Relaxed surfaces of S7Lu2O6Th2Zn6 (P3m1)

Miller indices refer to the conventional cell with roughly a = 3.9 Å, c = 31.5 Å. A slab's termination, or an adsorbate's site, needn't be the most stable one. Unless it was free, the lattice is the bulk crystal's, which may come from another functional.

A (11-20) slab (12 Lu, 36 O, 42 S, 12 Th and 36 Zn atoms), relaxed in r2SCAN:
138
Lattice="6.6584 0 0 0 31.8843 0 0 0 25.2306" pbc="T T F"
S 3.583 0.116 7.503
O 5.665 3.736 7.736
O 3.334 5.555 7.694
O 1.189 7.101 7.721
O 5.516 8.795 7.719
S 3.303 25.601 7.725
Th 1.162 4.447 7.803
Th 3.294 7.778 7.828
S 3.202 16.204 7.754
S 5.463 19.336 7.757
S 1.055 22.485 7.752
S 5.71 28.709 7.794
O 1.152 2.255 7.932
S 1.017 12.808 7.988
Lu 5.725 1.534 8.112
O 3.427 10.449 8.136
Lu 5.445 10.789 8.088
Zn 2.877 14.081 8.326
Zn 5.177 17.199 8.322
Zn 0.768 20.351 8.31
Zn 3.026 23.474 8.312
Zn 5.228 26.613 8.344
Zn 3.853 29.935 8.269
Lu 2.364 1.472 9.636
Th 4.513 4.522 9.566
O 0.084 5.427 9.599
O 4.423 7.094 9.643
Th 0.012 7.772 9.56
Zn 2.285 26.47 9.634
O 2.307 3.814 9.653
O 2.184 8.694 9.706
Zn 6.584 13.876 9.715
Zn 2.142 17.025 9.665
Zn 4.401 20.154 9.664
Zn 0.004 23.303 9.666
S 2.386 28.777 9.71
Zn 0.136 29.488 9.699
O 4.569 2.206 9.764
Lu 2.169 10.838 9.753
S 4.366 13.014 9.807
S 6.603 16.173 9.803
S 2.191 19.32 9.791
S 4.453 22.45 9.789
S 0.062 25.599 9.79
S 0.181 31.778 9.791
O 6.563 10.429 9.856
O 1.243 2.207 11.635
O 5.63 3.811 11.624
O 3.393 5.46 11.612
O 1.072 7.047 11.602
S 3.265 16.225 11.629
S 5.514 19.339 11.63
S 1.108 22.466 11.632
S 3.371 25.59 11.607
S 3.478 31.815 11.599
Lu 5.679 1.488 11.724
Th 1.181 4.488 11.662
Th 3.299 7.748 11.673
O 5.484 8.695 11.672
O 3.266 10.483 11.667
Lu 5.462 10.784 11.711
S 1.057 12.986 11.69
Zn 3.255 13.939 11.721
Zn 5.488 17.041 11.715
Zn 1.077 20.167 11.717
Zn 3.33 23.294 11.711
Zn 5.602 26.408 11.728
S 5.67 28.701 11.656
Zn 3.453 29.548 11.7
Lu 2.35 1.488 13.506
Lu 2.133 10.784 13.519
S 4.386 12.986 13.541
Zn 6.584 13.939 13.509
Zn 2.159 17.041 13.515
Zn 4.406 20.167 13.514
Zn 0.001 23.294 13.52
Zn 2.273 26.408 13.502
Zn 0.124 29.548 13.531
O 4.572 2.207 13.595
O 2.301 3.811 13.606
Th 4.51 4.488 13.569
O 0.064 5.46 13.619
O 4.401 7.047 13.628
Th 6.629 7.748 13.557
O 2.155 8.695 13.558
O 6.595 10.483 13.564
S 6.594 16.225 13.601
S 2.185 19.339 13.601
S 4.437 22.466 13.599
S 0.042 25.59 13.623
S 2.34 28.701 13.575
S 0.149 31.815 13.631
O 3.234 10.429 15.375
S 1.037 13.014 15.424
S 3.274 16.173 15.428
S 5.52 19.32 15.439
S 1.124 22.45 15.441
S 3.392 25.599 15.441
S 3.51 31.778 15.439
O 1.24 2.206 15.466
O 5.513 8.694 15.524
Lu 5.498 10.838 15.477
Zn 3.255 13.876 15.515
S 5.715 28.777 15.52
Zn 3.465 29.488 15.531
Lu 5.693 1.472 15.595
O 5.636 3.814 15.578
O 3.413 5.427 15.631
O 1.093 7.094 15.588
Zn 5.471 17.025 15.565
Zn 1.072 20.154 15.566
Zn 3.334 23.303 15.565
Zn 5.614 26.47 15.596
Th 1.183 4.522 15.665
Th 3.341 7.772 15.671
Zn 6.206 14.081 16.905
Zn 1.848 17.199 16.909
Zn 4.097 20.351 16.92
Zn 6.356 23.474 16.919
Zn 1.899 26.613 16.887
Zn 0.523 29.935 16.962
Lu 2.396 1.534 17.119
O 0.098 10.449 17.095
Lu 2.116 10.789 17.143
S 4.346 12.808 17.242
O 4.481 2.255 17.299
Th 4.491 4.447 17.428
Th 6.623 7.778 17.402
S 2.381 28.709 17.437
O 2.336 3.736 17.495
O 0.005 5.555 17.537
O 4.518 7.101 17.51
O 2.187 8.795 17.512
S 6.532 16.204 17.477
S 2.133 19.336 17.473
S 4.384 22.485 17.479
S 6.632 25.601 17.506
S 0.254 0.116 17.727

A (11-21) slab (12 Lu, 36 O, 42 S, 12 Th and 36 Zn atoms), relaxed in r2SCAN with the first 51 atoms held:
138
Lattice="6.6584 0 0 3.3292 31.9421 0 0 0 27.0024" pbc="T T F"
O 5.549 8.464 11.393
O 3.329 10.257 11.501
Lu 5.549 10.543 11.518
S 7.768 12.69 11.647
Zn 3.329 13.611 11.703
S 3.329 15.88 11.84
Zn 5.549 16.7 11.889
S 5.549 18.977 12.026
Zn 7.768 19.8 12.076
S 7.768 22.077 12.213
Zn 3.329 22.9 12.263
S 3.329 25.176 12.4
Zn 5.549 26.005 12.45
S 5.549 28.285 12.587
Zn 3.329 29.106 12.637
S 3.329 31.371 12.773
Lu 2.219 0.947 12.865
O 4.439 1.715 12.911
O 2.219 3.293 13.006
Th 4.439 3.978 13.048
O 6.658 5.024 13.111
O 4.439 6.676 13.21
Th 6.658 7.333 13.25
O 2.219 8.349 13.311
O 6.658 10.141 13.419
Lu 2.219 10.427 13.436
S 4.439 12.575 13.566
Zn 6.658 13.495 13.621
S 6.658 15.764 13.758
Zn 2.219 16.584 13.808
S 2.219 18.861 13.945
Zn 4.439 19.685 13.995
S 4.439 21.961 14.132
Zn 6.658 22.784 14.181
S 6.658 25.06 14.319
Zn 8.878 25.89 14.369
S 8.878 28.169 14.506
Zn 6.658 28.991 14.556
S 6.658 31.256 14.692
Lu 5.549 0.832 14.784
O 1.11 1.599 14.83
O 5.549 3.177 14.925
Th 1.11 3.862 14.966
O 3.329 4.909 15.029
O 1.11 6.56 15.129
Th 3.329 7.218 15.169
O 5.549 8.233 15.23
O 3.329 10.026 15.338
Lu 5.549 10.312 15.355
S 7.768 12.459 15.485
Zn 3.329 13.379 15.54
S 1.333 12.637 7.976
S 3.316 16.103 7.963
S 5.515 19.216 8.143
S 7.727 22.341 8.324
Zn 3.087 13.934 8.415
S 3.272 25.443 8.494
Zn 5.281 17.038 8.571
Zn 7.477 20.169 8.741
S 5.635 28.551 8.73
S 3.512 31.858 8.658
Zn 3.038 23.277 8.93
O 2.29 3.558 9.136
Zn 5.197 26.417 9.141
O 4.418 2.058 9.229
O 6.615 5.347 9.24
Lu 2.33 1.336 9.322
Th 4.454 4.278 9.251
O 4.517 6.931 9.341
Zn 3.775 29.744 9.272
O 2.153 8.581 9.407
Th 6.637 7.632 9.452
Zn 6.672 13.563 9.596
Lu 2.035 10.648 9.732
O 6.704 10.149 9.84
S 4.489 12.742 9.852
Zn 2.211 16.751 9.891
S 6.685 15.891 9.968
Zn 4.444 19.879 10.091
S 2.237 19.053 10.155
S 4.469 22.173 10.339
Zn 6.677 23.018 10.288
S 6.693 25.311 10.515
Zn 8.919 26.17 10.465
S 8.951 28.479 10.624
Zn 6.7 29.199 10.689
Lu 5.616 1.14 10.857
S 6.755 31.484 10.866
O 1.162 1.855 11.02
Th 1.135 4.228 10.998
O 5.59 3.468 11.051
O 3.381 5.129 11.11
O 1.1 6.792 11.24
Th 3.348 7.543 11.168
S 3.356 15.652 15.669
Zn 5.576 16.472 15.748
S 5.582 18.76 15.835
Zn 7.803 19.565 15.948
S 7.81 21.86 16.017
Zn 3.366 22.685 16.141
S 3.371 24.984 16.215
Zn 5.603 25.815 16.346
S 5.617 28.127 16.483
Zn 3.361 28.823 16.487
S 3.402 31.12 16.602
O 4.462 1.495 16.717
Lu 2.254 0.748 16.757
O 2.238 3.096 16.911
Zn 6.373 13.59 16.934
Th 4.442 3.817 16.986
O 6.688 4.753 17.039
O 4.408 6.387 17.127
Lu 2.168 10.155 17.139
Th 6.644 7.105 17.206
O 2.197 8.032 17.164
Zn 1.946 16.62 17.182
O 6.633 9.866 17.266
S 4.531 12.311 17.308
Zn 4.164 19.703 17.364
Zn 6.382 22.787 17.542
S 6.619 15.637 17.687
Zn 8.536 25.91 17.71
S 2.187 18.711 17.864
S 4.406 21.799 18.041
Zn 7.091 29.203 17.973
S 6.606 24.881 18.242
Lu 5.611 0.742 18.333
S 8.965 27.981 18.382
O 1.046 1.457 18.53
O 5.574 2.945 18.793
Th 1.07 3.62 18.777
S 6.802 31.23 18.842
O 3.222 9.845 18.893
Lu 5.233 10.05 18.899
O 3.237 4.74 18.951
O 1.101 6.341 19.034
Th 3.226 6.928 18.975
O 5.347 8.047 19.097

A (11-22) slab (12 Lu, 36 O, 42 S, 12 Th and 36 Zn atoms), relaxed in r2SCAN with the first 52 atoms held:
138
Lattice="6.6584 0 0 0 32.1152 0 0 0 27.4017" pbc="T T F"
S 1.11 12.277 11.627
S 2.219 28.017 11.588
Zn 3.329 13.192 11.737
Zn 0 28.834 11.687
S 3.329 15.449 12.009
S 0 31.087 11.959
Lu 2.219 0.482 12.141
Zn 5.549 16.265 12.107
O 4.439 1.246 12.233
O 2.219 2.815 12.422
S 5.549 18.529 12.38
Th 4.439 3.496 12.504
Zn 1.11 19.348 12.479
O 0 4.537 12.629
O 4.439 6.179 12.828
S 1.11 21.613 12.752
Th 0 6.834 12.906
Zn 3.329 22.431 12.851
O 2.219 7.844 13.028
S 3.329 24.695 13.124
O 0 9.627 13.243
Zn 5.549 25.52 13.223
Lu 2.219 9.911 13.277
S 4.439 12.047 13.535
S 5.549 27.787 13.497
Zn 0 12.962 13.645
Zn 3.329 28.604 13.595
S 0 15.219 13.917
S 3.329 30.857 13.867
Lu 5.549 0.252 14.049
Zn 2.219 16.035 14.016
O 1.11 1.016 14.141
O 5.549 2.585 14.33
S 2.219 18.299 14.289
Th 1.11 3.266 14.412
Zn 4.439 19.118 14.388
O 3.329 4.307 14.538
O 1.11 5.949 14.736
S 4.439 21.382 14.661
Th 3.329 6.604 14.815
Zn 0 22.201 14.759
O 5.549 7.614 14.936
S 0 24.465 15.032
Zn 2.219 25.29 15.132
O 3.329 9.396 15.151
Lu 5.549 9.681 15.186
S 1.11 11.817 15.443
S 2.219 27.557 15.405
Zn 0 28.374 15.504
Zn 3.329 12.732 15.554
S 3.329 14.989 15.826
S 0 30.627 15.775
S 1.316 12.399 7.957
S 3.297 15.875 8.146
O 2.403 3.34 8.525
Zn 3.07 13.683 8.475
S 5.488 18.985 8.509
Lu 2.562 1.264 8.584
O 4.571 1.756 8.593
Th 4.549 4.214 8.777
O 0.005 5.04 8.778
Zn 5.265 16.771 8.806
S 1.041 22.09 8.873
O 4.536 6.582 8.98
Th 0.005 7.461 9.183
O 2.143 8.323 9.163
Zn 0.799 19.875 9.162
S 3.259 25.175 9.239
Zn 3.015 22.958 9.534
S 5.66 28.223 9.639
O 0.031 9.8 9.736
Lu 2.022 10.399 9.662
Zn 0.014 13.245 9.665
S 4.469 12.379 9.819
Zn 5.214 26.038 9.932
S 3.425 31.309 9.919
S 0.015 15.554 10.116
Zn 2.212 16.398 10.143
O 1.158 1.437 10.189
Zn 3.724 29.106 10.304
Lu 5.574 0.889 10.367
O 5.625 3.117 10.511
Th 1.161 3.926 10.502
S 2.225 18.706 10.501
Zn 4.44 19.499 10.524
O 3.392 4.734 10.651
O 1.121 6.376 10.838
Th 3.347 7.227 10.923
S 4.45 21.809 10.877
Zn 0.009 22.595 10.897
O 5.54 7.988 11.121
S 0.023 24.899 11.257
Zn 2.242 25.703 11.265
O 3.326 9.709 11.352
Lu 5.523 10.191 11.463
Lu 2.256 0.213 15.957
O 4.456 0.757 16.082
Zn 5.605 15.56 16.087
S 5.56 17.973 16.13
O 2.273 2.416 16.242
Zn 1.089 18.769 16.349
Th 4.486 3.169 16.501
O 0.068 4.015 16.494
S 1.108 21.114 16.513
O 4.446 5.67 16.702
Zn 3.308 21.895 16.721
O 2.239 7.318 16.814
Th 0.025 6.491 16.863
S 3.267 24.234 16.941
O 0.006 8.999 16.96
Lu 2.225 9.597 17.048
Zn 5.503 24.949 17.065
S 4.387 11.408 17.179
S 5.424 27.269 17.17
Zn 1.842 15.696 17.473
Zn 3.293 28.156 17.472
Lu 5.784 0.042 17.716
Zn 4.139 18.798 17.708
O 1.188 0.652 17.778
S 6.636 14.56 17.86
Zn 6.332 21.91 18.096
O 5.695 2.155 18.21
Th 1.179 2.984 18.202
Zn 0.218 12.078 18.205
S 2.158 17.828 18.166
O 3.292 3.881 18.383
Zn 1.743 25.13 18.434
S 3.767 30.311 18.413
S 4.368 20.896 18.517
O 1.191 5.457 18.572
Th 3.31 6.323 18.572
Lu 5.343 9.357 18.616
O 5.455 7.222 18.737
O 3.305 8.773 18.696
Zn 0.045 28.255 18.762
S 6.519 24.001 18.912
S 2.008 27.243 19.196
S 5.566 30.101 19.515

A (01-12) slab (8 Lu, 24 O, 28 S, 8 Th and 24 Zn atoms), relaxed in r2SCAN with the first 37 atoms held:
92
Lattice="3.8443 0 0 0 32.5721 0 0 0 28.2225" pbc="T T F"
O 0 7.454 11.844
Lu 1.922 1.61 11.931
Zn 0 17.625 11.987
S 1.922 23.124 11.972
O 1.922 11.08 12.22
Th 0 4.808 12.396
Zn 1.922 20.892 12.439
S 0 26.39 12.424
Th 1.922 8.326 12.795
O 0 2.589 12.86
Zn 0 24.158 12.89
S 1.922 29.666 12.874
Lu 0 11.587 13.248
O 1.922 6.061 13.268
Zn 1.922 27.431 13.34
O 0 9.548 13.674
S 1.922 13.919 13.895
S 0 17.274 14.328
S 1.922 0.574 14.414
O 0 4.59 14.709
Zn 0 15.049 14.793
S 1.922 20.538 14.78
Zn 1.922 30.925 14.878
O 1.922 8.135 15.103
Lu 0 2.29 15.19
Zn 1.922 18.305 15.246
S 0 23.805 15.231
O 0 11.76 15.479
Th 1.922 5.489 15.655
Zn 0 21.572 15.698
S 1.922 27.071 15.683
O 1.922 3.27 16.119
Th 0 9.006 16.054
Zn 1.922 24.839 16.149
S 0 30.346 16.133
O 0 6.742 16.527
Lu 1.922 12.267 16.507
S 0 16.047 7.478
S 1.922 32.106 7.599
Zn 1.922 17.329 7.769
O 0 3.199 8.204
S 1.922 19.457 8.187
O 1.922 6.697 8.562
S 0 22.64 8.742
Lu 0 1.065 8.812
Zn 1.922 30.256 8.791
Zn 0 20.42 8.951
Th 1.922 4.162 9.076
S 1.922 25.895 9.125
O 0 10.222 9.255
Zn 1.922 23.643 9.445
Th 0 7.598 9.476
Zn 0 15.444 9.574
S 0 29.157 9.554
O 1.922 1.903 9.708
Zn 0 26.761 9.939
O 0 5.317 10.026
Lu 1.922 10.734 10.011
O 1.922 8.706 10.46
S 0 13.335 10.617
S 1.922 16.481 11.019
S 0 32.449 11.197
O 1.922 3.904 11.428
Zn 1.922 14.252 11.628
S 0 19.846 11.58
Zn 0 30.222 11.632
Zn 0 28.142 16.428
O 1.922 10.169 16.965
S 0 14.531 17.113
S 1.922 17.696 17.628
S 0 1.365 17.813
O 1.922 5.413 17.97
Zn 0 18.782 18.014
S 0 21.061 18.162
Zn 0 31.715 18.167
Lu 1.922 3.216 18.366
O 0 8.805 18.401
Zn 1.922 15.356 18.37
Zn 1.922 22.201 18.437
O 1.922 12.24 18.626
S 1.922 24.438 18.627
Zn 0 25.629 18.842
Th 0 6.337 18.948
S 0 27.809 18.962
O 0 4.09 19.24
Zn 1.922 29.071 19.193
Th 1.922 9.766 19.352
S 1.922 31.192 19.443
Lu 0 12.913 19.625
O 1.922 7.49 19.872
O 0 10.894 20.237
S 1.922 14.683 20.481
